Relaxed structures from a DFT study of these cases:
- the reaction Al* + 3 F* → Al vacancy + AlF3(g) at a top Al atom (originally bonded to 3 O and 3 F) on fluorinated α-Al2O3(0001), with 15.3 F per nm²
- the reaction Al* + 3 F* + Hacac(g) → Al vacancy + AlF2(acac)(g) + HF(g) at a top Al atom (originally bonded to 3 O and 3 F) on fluorinated α-Al2O3(0001), with 15.3 F per nm²
- the reaction Al* + F* + Hacac(g) → Al(acac)* + HF(g) at a top Al atom (originally bonded to 3 O and 3 F) on fluorinated α-Al2O3(0001), with 15.3 F per nm²
- the reaction Al(acac)* + 2 F* → Al vacancy + AlF2(acac)(g) at a top Al atom (originally bonded to 3 O and 3 F) on fluorinated α-Al2O3(0001), with 15.3 F per nm²
- the reaction Al* + F* + Sn(acac)2(g) → Al(acac)* + SnF(acac)(g) at a top Al atom (originally bonded to 3 O and 3 F) on fluorinated α-Al2O3(0001), with 15.3 F per nm²
- a top Al atom (originally bonded to 3 O and 3 F) carrying 1 acac (the surface has 1 F fewer) on fluorinated α-Al2O3(0001), with 15.3 F per nm²
- the reaction Al* + 3 F* + Sn(acac)2(g) → Al vacancy + AlF2(acac)(g) + SnF(acac)(g) at a top Al atom (originally bonded to 3 O and 3 F) on fluorinated α-Al2O3(0001), with 15.3 F per nm²

They can include metastable forms and reference structures, such as a clean host or a free molecule. Learned potentials proposed many of the starting structures, and made any amorphous part.

A slab (Al42C5F41H7O44), relaxed in r2SCAN+rVV10 with the first 28 atoms held:
139
Lattice="12.5758 0 0 -6.2879 10.891 0 0 0 25" pbc="T T F"
F 10.91 0.639 6
F 1.387 1.123 6.001
F 3.873 1.349 6.001
F 6.419 2.195 6.001
F 9.472 2.679 6
F -0.618 2.905 6
F 1.928 3.751 6
F 4.981 4.235 6
F 7.466 4.461 6
F -2.563 5.307 6
F 0.489 5.791 6
F 2.975 6.017 6
F 5.521 6.863 6
F -4.002 7.347 6
F -1.516 7.573 6
F 1.03 8.419 6.001
F 4.082 8.903 6
F 6.568 9.129 6
F -3.462 9.975 6
F -0.409 10.459 6
F 2.077 10.684 6
Al 5.391 1.038 6.824
Al 0.899 2.593 6.824
Al 8.984 4.149 6.824
Al 4.492 5.705 6.824
Al 0.001 7.261 6.824
Al -4.491 8.817 6.824
Al 3.594 10.373 6.824
Al 6.286 3.631 7.145
Al 1.801 5.185 7.146
Al -2.696 6.744 7.146
Al 0.898 9.854 7.147
Al 2.674 0.511 7.164
Al 10.799 2.056 7.16
Al 5.397 8.323 7.165
O 9.578 0.935 8.046
O 2.307 2.131 8.043
O 6.985 7.827 8.038
O 4.28 0.077 8.073
O 6.769 0.554 8.067
O -0.2 1.635 8.084
O 5.121 2.481 8.07
O 7.863 3.196 8.065
O 10.368 3.667 8.071
O 0.632 4.047 8.06
O 3.386 4.749 8.068
O 5.879 5.218 8.07
O 8.711 5.587 8.072
O -1.112 6.296 8.072
O 1.388 6.779 8.07
O 4.218 7.148 8.072
O -3.093 8.322 8.066
O -0.279 8.699 8.071
O 2.468 9.412 8.063
O 4.971 9.902 8.088
O -4.764 10.25 8.088
Al 8.07 1.558 8.858
Al 3.6 3.113 8.87
Al -0.887 4.658 8.855
Al 7.183 6.226 8.869
Al 2.698 7.789 8.867
Al -1.804 9.334 8.872
Al -6.275 10.888 9.132
Al 5.385 1.034 9.425
Al 0.923 2.566 9.401
Al 8.968 4.169 9.406
Al 4.495 5.703 9.419
Al 0.002 7.258 9.425
Al -4.504 8.814 9.408
Al 3.606 10.391 9.406
O 8.353 0.115 10.241
O 11.133 0.516 10.216
O 1.16 1.011 10.228
O 3.874 1.669 10.246
O 9.16 2.538 10.221
O -0.605 3.215 10.223
O 2.214 3.602 10.24
O 2.979 6.335 10.245
O 5.801 6.701 10.244
O 8.311 7.173 10.248
O 3.793 8.752 10.237
O 6.577 9.369 10.195
O -3.18 9.799 10.245
O -0.679 10.293 10.247
O 6.689 2.035 10.255
O 4.709 4.075 10.252
O 7.461 4.782 10.252
O -2.289 5.123 10.27
O 0.216 5.623 10.253
O -1.511 7.876 10.263
O 1.306 8.255 10.253
Al 10.741 2.045 10.96
Al 2.629 0.513 11.092
Al 1.816 5.183 11.144
Al 5.41 8.354 11.055
Al 6.288 3.634 11.162
Al -2.691 6.731 11.167
Al 0.904 9.85 11.155
Al -0.883 4.635 11.448
Al 8.092 1.547 11.463
Al 3.589 3.088 11.464
Al 7.178 6.247 11.465
Al 2.713 7.777 11.462
Al -1.798 9.345 11.465
F 7.092 0.396 12.337
F 9.66 1.248 12.27
F 2.55 1.931 12.326
F 5.105 2.807 12.327
F 7.612 3.011 12.323
F -1.767 3.343 12.305
F 0.63 4.346 12.317
F 3.104 4.552 12.326
F 6.174 5.081 12.328
F 8.681 5.931 12.338
F -1.405 6.059 12.35
F 1.696 6.614 12.322
F 4.242 7.489 12.284
F 6.699 7.746 12.319
F -2.796 8.171 12.338
F -0.285 9.04 12.325
F 2.216 9.234 12.324
F -2.3 10.813 12.294
F 5.171 9.736 12.398
F -4.679 10.437 12.403
Al 6.451 10.407 13.247
O -0.251 1.168 13.705
H 0.234 3.649 14.462
H -1.459 3.285 14.683
O 6.694 9.685 14.83
C -0.168 1.634 14.91
C -0.462 3.074 15.078
C -5.851 10.36 15.934
C 0.176 0.834 16.007
H -0.391 3.386 16.116
H 0.226 1.308 16.976
H -4.538 9.098 16.994
C -5.515 9.562 17.142
H 6.34 8.747 17.24
H -5.508 10.163 18.047

A slab (Al42C5F41H7O44), relaxed in r2SCAN+rVV10 with the first 28 atoms held:
139
Lattice="12.5758 0 0 -6.2879 10.891 0 0 0 25" pbc="T T F"
F 10.91 0.639 6
F 1.387 1.123 6.001
F 3.873 1.349 6.001
F 6.419 2.195 6.001
F 9.472 2.679 6
F -0.618 2.905 6
F 1.928 3.751 6
F 4.981 4.235 6
F 7.466 4.461 6
F -2.563 5.307 6
F 0.489 5.791 6
F 2.975 6.017 6
F 5.521 6.863 6
F -4.002 7.347 6
F -1.516 7.573 6
F 1.03 8.419 6.001
F 4.082 8.903 6
F 6.568 9.129 6
F -3.462 9.975 6
F -0.409 10.459 6
F 2.077 10.684 6
Al 5.391 1.038 6.824
Al 0.899 2.593 6.824
Al 8.984 4.149 6.824
Al 4.492 5.705 6.824
Al 0.001 7.261 6.824
Al -4.491 8.817 6.824
Al 3.594 10.373 6.824
Al 0.9 9.854 7.15
Al 2.694 0.519 7.157
Al 10.782 2.073 7.154
Al 6.287 3.631 7.152
Al 1.798 5.185 7.152
Al -2.693 6.743 7.151
Al 5.391 8.299 7.152
O 4.278 0.076 8.068
O 6.776 0.556 8.063
O 9.604 0.924 8.064
O -0.208 1.628 8.074
O 2.285 2.107 8.073
O 5.11 2.479 8.068
O 7.871 3.189 8.064
O 10.371 3.667 8.063
O 0.625 4.033 8.063
O 3.383 4.742 8.066
O 5.881 5.225 8.064
O 8.706 5.593 8.063
O -1.11 6.299 8.06
O 1.389 6.781 8.062
O 4.216 7.147 8.063
O 6.974 7.861 8.067
O -3.104 8.34 8.067
O -0.275 8.704 8.06
O 2.484 9.412 8.063
O 4.983 9.89 8.069
O -4.769 10.26 8.076
Al 8.081 1.556 8.874
Al 3.591 3.11 8.889
Al -0.892 4.666 8.874
Al 7.186 6.229 8.874
Al 2.696 7.779 8.877
Al -1.792 9.336 8.873
Al 6.286 10.888 8.9
Al 5.379 1.041 9.43
Al 0.906 2.581 9.438
Al 8.982 4.151 9.417
Al 4.491 5.706 9.422
Al 0.005 7.259 9.417
Al -4.487 8.829 9.436
Al 3.592 10.372 9.422
O 8.36 0.114 10.238
O 11.186 0.48 10.239
O 6.695 2.04 10.24
O 9.189 2.518 10.231
O -0.624 3.223 10.233
O 2.21 3.593 10.241
O 4.711 4.077 10.24
O 7.465 4.784 10.238
O -2.286 5.148 10.232
O 0.213 5.63 10.228
O 2.97 6.339 10.234
O 5.798 6.709 10.238
O 8.299 7.187 10.237
O -1.516 7.894 10.222
O 1.308 8.263 10.235
O 3.804 8.739 10.236
O -0.68 10.295 10.235
O 1.117 0.951 10.286
O 3.87 1.668 10.259
O 6.57 9.451 10.266
O -3.189 9.826 10.27
Al 10.763 2.08 11.137
Al -2.687 6.735 11.14
Al 2.69 0.522 11.245
Al 6.293 3.636 11.159
Al 1.797 5.187 11.159
Al 5.38 8.3 11.157
Al 0.903 9.853 11.155
Al 12.571 0.002 11.514
Al 8.074 1.556 11.468
Al 3.606 3.127 11.482
Al -0.894 4.665 11.468
Al 7.188 6.226 11.464
Al 2.692 7.777 11.47
Al -1.783 9.336 11.455
F 7.052 0.398 12.307
F 9.585 1.246 12.305
F -0.538 1.49 12.295
F 2.613 1.985 12.342
F 5.125 2.813 12.313
F 7.606 3.028 12.306
F -1.944 3.522 12.295
F 0.621 4.361 12.283
F 3.121 4.605 12.297
F 6.166 5.075 12.309
F 8.701 5.922 12.308
F -1.382 6.133 12.299
F 1.658 6.631 12.303
F 4.205 7.459 12.305
F 6.688 7.688 12.31
F -2.795 8.162 12.28
F -0.275 9.013 12.3
F 2.213 9.249 12.306
F 5.212 9.734 12.308
F -2.237 10.796 12.332
O -4.815 10.648 12.516
H -4.475 8.411 13.948
C -4.792 10.535 13.916
H -3.041 9.371 14.285
C -4.118 9.311 14.439
O 0.932 2.853 14.456
H 10.833 1.169 14.645
C 0.298 1.855 14.709
C 0.934 0.506 14.769
H -1.539 2.903 15.043
C 11.442 1.902 15.176
H -4.294 9.227 15.508
H 0.962 0.158 15.798
H 11.408 1.636 16.237

A slab (Al42C5F41H7O44), relaxed in r2SCAN+rVV10 with the first 28 atoms held:
139
Lattice="12.5758 0 0 -6.2879 10.891 0 0 0 25" pbc="T T F"
F 10.91 0.639 6
F 1.387 1.123 6.001
F 3.873 1.349 6.001
F 6.419 2.195 6.001
F 9.472 2.679 6
F -0.618 2.905 6
F 1.928 3.751 6
F 4.981 4.235 6
F 7.466 4.461 6
F -2.563 5.307 6
F 0.489 5.791 6
F 2.975 6.017 6
F 5.521 6.863 6
F -4.002 7.347 6
F -1.516 7.573 6
F 1.03 8.419 6.001
F 4.082 8.903 6
F 6.568 9.129 6
F -3.462 9.975 6
F -0.409 10.459 6
F 2.077 10.684 6
Al 5.391 1.038 6.824
Al 0.899 2.593 6.824
Al 8.984 4.149 6.824
Al 4.492 5.705 6.824
Al 0.001 7.261 6.824
Al -4.491 8.817 6.824
Al 3.594 10.373 6.824
Al 2.694 0.519 7.154
Al 10.78 2.074 7.153
Al 6.291 3.63 7.152
Al 1.798 5.186 7.15
Al -2.695 6.742 7.152
Al 5.391 8.301 7.157
Al 0.9 9.854 7.152
O 4.279 0.077 8.062
O 6.781 0.556 8.064
O 9.61 0.922 8.068
O -0.214 1.633 8.068
O 2.288 2.114 8.063
O 5.116 2.481 8.063
O 7.875 3.186 8.064
O 10.372 3.669 8.063
O 0.623 4.036 8.064
O 3.383 4.745 8.064
O 5.881 5.226 8.066
O 8.705 5.592 8.065
O -1.11 6.299 8.065
O 1.387 6.777 8.061
O 4.216 7.149 8.067
O 6.971 7.859 8.072
O -3.106 8.333 8.063
O -0.279 8.702 8.062
O 2.487 9.409 8.066
O 4.985 9.892 8.076
O -4.774 10.256 8.075
Al 0 0.007 8.902
Al 8.092 1.555 8.885
Al 3.597 3.114 8.874
Al -0.898 4.667 8.877
Al 7.186 6.226 8.879
Al 2.694 7.776 8.871
Al -1.802 9.334 8.873
Al 5.398 1.037 9.419
Al 0.899 2.595 9.422
Al 8.986 4.145 9.422
Al 4.499 5.71 9.429
Al -0.004 7.259 9.419
Al -4.505 8.819 9.436
Al 3.603 10.366 9.435
O 8.367 0.109 10.237
O 1.112 0.964 10.232
O 3.877 1.675 10.228
O 6.703 2.033 10.237
O 9.201 2.516 10.236
O -0.621 3.231 10.235
O 2.208 3.596 10.238
O 4.709 4.073 10.24
O 7.464 4.772 10.237
O -2.286 5.153 10.238
O 0.213 5.63 10.238
O 2.969 6.332 10.233
O 8.296 7.183 10.243
O -1.522 7.89 10.239
O 1.308 8.258 10.225
O -3.182 9.817 10.231
O -0.685 10.291 10.228
O 11.195 0.472 10.266
O 5.798 6.707 10.255
O 3.82 8.74 10.266
O 6.554 9.445 10.29
Al 2.71 0.533 11.131
Al 0.895 9.854 11.143
Al 10.788 2.082 11.162
Al 6.294 3.613 11.159
Al 1.794 5.182 11.154
Al -2.696 6.743 11.157
Al 5.389 8.306 11.237
Al 0.001 0.004 11.52
Al 8.098 1.544 11.488
Al 3.6 3.12 11.469
Al -0.899 4.673 11.471
Al 7.188 6.193 11.462
Al 2.694 7.767 11.452
Al -1.796 9.337 11.466
F 7.04 0.392 12.283
F 9.626 1.247 12.289
F -0.446 1.519 12.303
F 2.575 1.965 12.3
F 5.109 2.789 12.306
F 7.604 3.015 12.309
F -1.929 3.525 12.307
F 0.616 4.357 12.308
F 3.108 4.586 12.307
F 6.163 5.045 12.311
F 8.707 5.901 12.305
F -1.382 6.144 12.307
F 1.657 6.624 12.301
F 4.186 7.427 12.325
F 6.702 7.625 12.338
F -2.831 8.187 12.309
F -0.282 9.013 12.3
F 2.203 9.233 12.279
F -4.718 10.604 12.273
F -2.262 10.815 12.291
O 5.318 9.75 12.542
C 5.429 9.601 13.938
H -5.084 8.905 13.951
O 8.756 0.003 14.523
C 6.816 9.542 14.511
H -5.322 10.543 14.54
H 2.358 7.701 14.618
C 2.92 9.788 14.713
C 4.388 9.541 14.772
H 1.008 8.845 14.915
C 2.054 8.623 15.117
H 6.761 9.182 15.536
H 4.679 9.312 15.795
H 2.183 8.454 16.191

A slab (Al42C5F41H7O44), relaxed in r2SCAN+rVV10 with the first 28 atoms held:
139
Lattice="12.5758 0 0 -6.2879 10.891 0 0 0 25" pbc="T T F"
F 10.91 0.639 6
F 1.387 1.123 6.001
F 3.873 1.349 6.001
F 6.419 2.195 6.001
F 9.472 2.679 6
F -0.618 2.905 6
F 1.928 3.751 6
F 4.981 4.235 6
F 7.466 4.461 6
F -2.563 5.307 6
F 0.489 5.791 6
F 2.975 6.017 6
F 5.521 6.863 6
F -4.002 7.347 6
F -1.516 7.573 6
F 1.03 8.419 6.001
F 4.082 8.903 6
F 6.568 9.129 6
F -3.462 9.975 6
F -0.409 10.459 6
F 2.077 10.684 6
Al 5.391 1.038 6.824
Al 0.899 2.593 6.824
Al 8.984 4.149 6.824
Al 4.492 5.705 6.824
Al 0.001 7.261 6.824
Al -4.491 8.817 6.824
Al 3.594 10.373 6.824
Al 6.289 3.63 7.149
Al 1.797 5.186 7.148
Al -2.695 6.743 7.148
Al 0.899 9.853 7.148
Al 2.687 0.515 7.156
Al 10.787 2.069 7.16
Al 5.392 8.308 7.159
O 4.285 0.078 8.059
O 6.784 0.554 8.066
O 9.606 0.928 8.078
O -0.213 1.63 8.087
O 2.288 2.112 8.061
O 5.119 2.48 8.063
O 7.878 3.186 8.075
O 10.366 3.667 8.07
O 0.625 4.04 8.059
O 3.381 4.741 8.061
O 5.879 5.219 8.061
O 8.706 5.591 8.062
O -1.11 6.299 8.062
O 1.387 6.782 8.061
O 4.213 7.145 8.059
O 6.972 7.854 8.064
O -3.104 8.329 8.057
O -0.278 8.702 8.061
O 2.477 9.419 8.062
O 4.982 9.902 8.09
O -4.772 10.258 8.081
Al 8.085 1.552 8.881
Al 3.593 3.107 8.869
Al -0.894 4.669 8.868
Al 7.185 6.223 8.869
Al 2.694 7.786 8.866
Al -1.802 9.332 8.866
Al 0.008 0.003 8.992
Al 5.398 1.032 9.415
Al 0.894 2.585 9.427
Al 8.987 4.151 9.426
Al 4.48 5.701 9.411
Al -0.001 7.265 9.417
Al -4.503 8.828 9.428
Al 3.614 10.379 9.437
O 3.879 1.674 10.223
O 6.705 2.034 10.232
O -0.63 3.263 10.215
O 2.202 3.591 10.24
O 4.698 4.073 10.232
O 7.463 4.785 10.231
O -2.295 5.168 10.238
O 0.215 5.641 10.238
O 2.959 6.323 10.228
O 5.796 6.694 10.22
O 8.293 7.19 10.241
O -1.517 7.891 10.237
O 1.301 8.261 10.238
O 3.784 8.715 10.205
O -3.155 9.814 10.203
O -0.667 10.293 10.228
O 8.383 0.117 10.274
O 11.177 0.489 10.311
O 1.115 0.971 10.257
O 9.209 2.509 10.28
O 6.561 9.443 10.267
Al 2.702 0.513 11.101
Al 10.806 2.107 11.142
Al 6.275 3.639 11.123
Al 5.374 8.28 11.099
Al 0.901 9.847 11.15
Al 1.795 5.181 11.152
Al -2.702 6.757 11.153
Al 8.095 1.557 11.486
Al 3.585 3.102 11.467
Al -0.899 4.7 11.457
Al 7.179 6.233 11.465
Al 2.69 7.766 11.458
Al -1.788 9.342 11.456
Al 6.268 10.888 11.785
F -0.401 1.682 12.22
F 5.064 9.659 12.21
F -4.648 10.461 12.203
F 7.029 0.403 12.299
F 2.571 1.933 12.3
F 5.109 2.8 12.299
F 7.585 3.065 12.256
F -1.946 3.569 12.3
F 0.605 4.366 12.308
F 3.099 4.565 12.313
F 6.148 5.075 12.296
F 8.689 5.925 12.316
F -1.39 6.158 12.31
F 1.663 6.619 12.307
F 4.199 7.404 12.269
F 6.671 7.697 12.3
F -2.825 8.198 12.302
F -0.279 9.021 12.307
F 2.209 9.236 12.31
F -2.24 10.826 12.271
O 9.598 1.277 12.559
O 6.289 10.856 13.819
C 9.605 1.347 13.907
H 7.466 1.543 14.167
H 8.379 3.03 14.362
C 8.395 1.956 14.555
C 11.871 0.302 14.774
C 10.581 0.939 14.777
H 8.417 1.794 15.627
H 10.272 1.122 15.798
H -5.474 10.431 16.067
C 12.413 0.007 16.151
H -0.088 0.93 16.731
H 5.441 10.238 16.689

A molecule (AlC5F2H7O2), relaxed in r2SCAN+rVV10:
17
AlC5F2H7O2
Al -0.32 0.455 -2.267
F -1.732 0.087 -3.031
F 0.863 1.161 -3.171
O -0.648 1.441 -0.803
C -0.428 1.086 0.411
C -0.785 2.095 1.447
C 0.108 -0.154 0.767
C 0.461 -1.137 -0.161
C 1.029 -2.442 0.28
O 0.326 -0.995 -1.43
H -0.592 1.742 2.456
H -1.84 2.354 1.341
H -0.218 3.009 1.261
H 0.257 -0.364 1.816
H 1.121 -2.512 1.36
H 2.007 -2.577 -0.184
H 0.392 -3.248 -0.09

A molecule (C5FH7O2Sn), relaxed in r2SCAN+rVV10:
16
C5FH7O2Sn
Sn 1.728 -2.177 0.977
F 1.171 -1.261 2.616
O 2.016 -0.271 0.061
C 1.104 0.588 -0.199
C 1.607 1.965 -0.504
C -0.27 0.331 -0.229
C -0.878 -0.911 -0.034
C -2.363 -1.039 -0.173
O -0.271 -2.001 0.25
H 0.81 2.649 -0.784
H 2.344 1.908 -1.306
H 2.125 2.35 0.377
H -0.918 1.162 -0.464
H -2.59 -1.828 -0.891
H -2.836 -0.111 -0.484
H -2.778 -1.355 0.787
